Relaxed point defects in Ru7B3 (P63mc)

Each is one defect in a periodic cell, named by the atoms that it adds and removes. Nearby atoms may have rearranged, and its site needn't be the most stable one. Unless it was free, the lattice is the bulk crystal's, which may come from another functional.

Si in place of one Ru atom (B18Ru41Si), relaxed in r2SCAN:
60
Lattice="7.4603 0 -4.7026 -3.7302 6.4608 -4.7026 3.7302 6.4608 4.7026" pbc="T T T"
Ru 3.731 4.825 -6.25
Ru 2.39 7.219 -6.204
Ru 5.123 7.188 -6.212
B 1.618 5.207 -5.817
B 5.831 5.225 -5.843
B 3.767 8.911 -5.77
Ru 5.874 9.527 -5.008
Ru 2.351 2.955 -4.701
Ru 5.131 2.951 -4.679
Ru 0.008 4.286 -4.68
Ru 7.431 4.352 -4.696
Ru 0.015 7 -4.687
Ru 7.427 7.041 -4.682
Ru 1.387 9.402 -4.676
Ru 2.371 5.667 -3.871
Ru 3.724 8.013 -3.875
Ru 6.102 12.142 -3.873
Ru 7.465 1.557 -3.849
Ru -2.363 5.638 -3.826
Ru 5.132 5.659 -3.834
B 3.728 4.011 -3.459
B -1.6 7.63 -3.492
B 5.841 7.786 -3.507
B 7.361 10.412 -3.512
B 5.342 1.234 -3.432
B 1.579 7.693 -3.383
Si 8.702 3.595 -2.558
Ru -0.076 8.657 -2.363
Ru 5.16 9.932 -2.402
Ru 3.766 2.155 -2.321
Ru -1.382 3.482 -2.342
Ru 1.399 3.503 -2.331
Ru 6.146 3.481 -2.32
Ru 0.027 5.924 -2.33
Ru 7.52 5.865 -2.332
Ru 7.496 8.579 -2.311
Ru 2.346 9.952 -2.336
Ru 3.734 12.368 -2.335
Ru 1.393 0.796 -1.501
Ru 3.746 4.875 -1.514
Ru 2.407 7.226 -1.515
Ru 5.12 7.249 -1.543
Ru 9.853 7.24 -1.482
Ru 0.067 11.367 -1.509
B 0.023 2.454 -1.079
B 1.621 5.232 -1.097
B 9.085 5.194 -1.068
B 5.841 5.252 -1.119
B 3.749 8.908 -1.128
B 2.144 11.694 -1.081
Ru 7.464 7.015 0.027
Ru 1.355 9.433 0.012
Ru 2.29 2.987 0.104
Ru 7.361 4.359 0.082
Ru 2.374 5.688 0.841
Ru 3.726 8.048 0.823
Ru 5.083 5.709 0.857
B 3.767 4.032 1.229
B 1.612 7.689 1.265
B 5.857 7.721 1.275

Si in place of one B atom (B17Ru42Si), relaxed in r2SCAN:
60
Lattice="7.4603 0 -4.7026 -3.7302 6.4608 -4.7026 3.7302 6.4608 4.7026" pbc="T T T"
Ru 3.736 4.89 -6.219
Ru 2.374 7.235 -6.213
Ru 5.112 7.239 -6.226
B 1.609 5.222 -5.812
B 5.854 5.233 -5.809
B 3.751 8.888 -5.83
Ru 5.101 2.932 -4.723
Ru -0.003 4.327 -4.675
Ru 7.439 4.304 -4.68
Ru -0.002 7.017 -4.699
Ru 1.396 9.432 -4.688
Ru 6.115 9.384 -4.697
Ru 3.866 10.686 -4.628
Ru 7.469 1.565 -3.887
Ru -2.366 5.675 -3.868
Ru 2.361 5.673 -3.883
Ru 5.115 5.651 -3.855
Ru 3.729 8.029 -3.874
Ru 6.102 12.129 -3.864
B 3.725 4.001 -3.482
B -1.609 7.692 -3.463
B 1.611 7.689 -3.488
B 5.866 7.664 -3.466
B 7.475 10.474 -3.454
B 5.332 1.213 -3.446
Ru 6.086 3.379 -2.417
Ru -0.011 5.909 -2.359
Ru 7.572 5.964 -2.416
Ru 5.12 9.976 -2.356
Ru 3.708 2.142 -2.331
Ru -1.394 3.506 -2.346
Ru 1.362 3.509 -2.343
Ru 8.877 3.491 -2.336
Ru 0.012 8.611 -2.343
Ru 7.461 8.635 -2.328
Ru 2.345 9.976 -2.341
Ru 3.737 12.369 -2.332
Ru 3.617 4.866 -1.558
Ru 2.356 7.257 -1.558
Ru 1.368 0.797 -1.489
Ru 9.834 7.247 -1.51
Ru 5.046 7.352 -1.548
Ru 0.007 11.33 -1.49
B -0.004 2.459 -1.102
Si 5.862 5.226 -1.092
B 9.09 5.235 -1.115
B 1.562 5.267 -1.086
B 3.683 8.937 -1.079
B 2.125 11.706 -1.113
Ru 2.343 2.967 -0.002
Ru 0.017 7.029 -0.028
Ru 7.45 6.999 0.02
Ru 1.39 9.411 0.003
Ru 6.055 9.42 0.004
Ru 2.358 5.686 0.827
Ru 3.713 8.06 0.849
Ru 5.012 5.732 0.962
B 5.842 7.71 1.247
B 3.712 4.012 1.251
B 1.607 7.697 1.261
